Relaxed surfaces of Ta4C3 (R-3m)

Miller indices refer to the conventional cell with roughly a = 3.1 Å, c = 30.3 Å. A slab's termination, or an adsorbate's site, needn't be the most stable one. Unless it was free, the lattice is the bulk crystal's, which may come from another functional.

A (10-17) slab (15 C and 20 Ta atoms), relaxed in r2SCAN:
35
Lattice="3.1347 0 0 -1.5673 11.9202 0 0 0 24.6433" pbc="T T F"
C 1.567 0.048 7.526
Ta 1.567 10.53 7.618
C 1.567 3.226 7.677
Ta 0 1.671 7.787
C 1.567 6.394 7.769
Ta 0 4.786 7.929
Ta -0.001 7.855 8.024
Ta 1.567 0.029 9.821
C 0 1.534 9.888
Ta 1.567 3.085 9.999
C 0 4.687 10.009
Ta 1.567 6.308 10.106
C 0 7.868 10.165
Ta 1.568 9.377 10.259
Ta -0.001 1.489 12.082
C 1.567 2.98 12.202
Ta -0.001 4.562 12.257
C 1.567 6.15 12.322
Ta 0.001 7.738 12.387
C 1.568 9.319 12.442
Ta 0.001 10.811 12.561
Ta 1.567 2.922 14.384
C 0 4.432 14.478
Ta 1.568 5.992 14.537
C 0 7.613 14.635
Ta 1.568 9.214 14.645
Ta 0 0.35 14.822
C 0 10.766 14.755
Ta 0.001 4.445 16.62
Ta 0 7.514 16.714
C 1.568 5.906 16.874
Ta 0 10.629 16.856
Ta 1.568 1.769 17.025
C 1.567 9.074 16.966
C 0 0.332 17.117

A (1 0 -1 10) slab (18 C and 24 Ta atoms), relaxed in r2SCAN:
42
Lattice="3.1347 0 0 0 13.5592 0 0 0 26.0575" pbc="T T F"
C 1.567 1.279 7.517
Ta 0 2.712 7.573
C 1.567 11.701 7.942
Ta 0 13.262 7.952
C 1.567 8.559 8.32
Ta 0 10.193 8.314
Ta 0 7.149 8.637
Ta 1.567 4.666 9.414
C 0 3.135 9.601
Ta 1.567 1.579 9.836
C 0 13.531 10.012
Ta 1.567 11.955 10.267
C 0 10.404 10.403
Ta 1.567 8.911 10.591
Ta 0 6.465 11.449
C 1.567 4.961 11.592
Ta 0 3.394 11.767
C 1.567 1.819 12.043
Ta 0 0.235 12.212
C 1.567 12.225 12.455
Ta 0 10.732 12.573
Ta 1.567 8.262 13.484
C 0 6.769 13.602
Ta 1.567 5.2 13.845
C 0 3.616 14.014
Ta 1.567 2.041 14.29
C 0 0.474 14.465
Ta 1.567 12.529 14.608
Ta 0 10.083 15.467
C 1.567 8.59 15.655
Ta 0 7.039 15.79
C 1.567 5.464 16.046
Ta 0 3.856 16.222
C 1.567 2.3 16.457
Ta 0 0.77 16.643
Ta 1.567 11.845 17.42
Ta 1.567 8.802 17.744
C 0 10.436 17.738
Ta 1.567 5.732 18.105
C 0 7.294 18.116
Ta 1.567 2.724 18.485
C 0 4.156 18.541

A (10-14) slab (12 C and 16 Ta atoms), relaxed in r2SCAN:
28
Lattice="3.1347 0 0 0 10.727 0 0 0 25.1026" pbc="T T F"
Ta 0 3.56 7.71
C 1.567 4.916 7.86
Ta 0 6.404 8.491
C 1.567 7.928 8.7
Ta 0 9.362 9.264
C 1.567 0.216 9.438
Ta 0 1.646 9.831
Ta 1.567 4.356 10.1
C 0 5.814 10.52
Ta 1.567 7.295 10.944
C 0 8.87 11.257
Ta 1.567 10.425 11.734
C 0 1.241 11.977
Ta 1.567 2.662 12.447
Ta 0 5.317 12.656
C 1.567 6.738 13.126
Ta 0 8.281 13.368
C 1.567 9.836 13.846
Ta 0 0.684 14.158
C 1.567 2.165 14.583
Ta 0 3.623 15.002
Ta 1.567 6.333 15.271
C 0 7.763 15.665
Ta 1.567 9.344 15.838
C 0 0.051 16.403
Ta 1.567 1.575 16.612
C 0 3.063 17.243
Ta 1.567 4.419 17.393
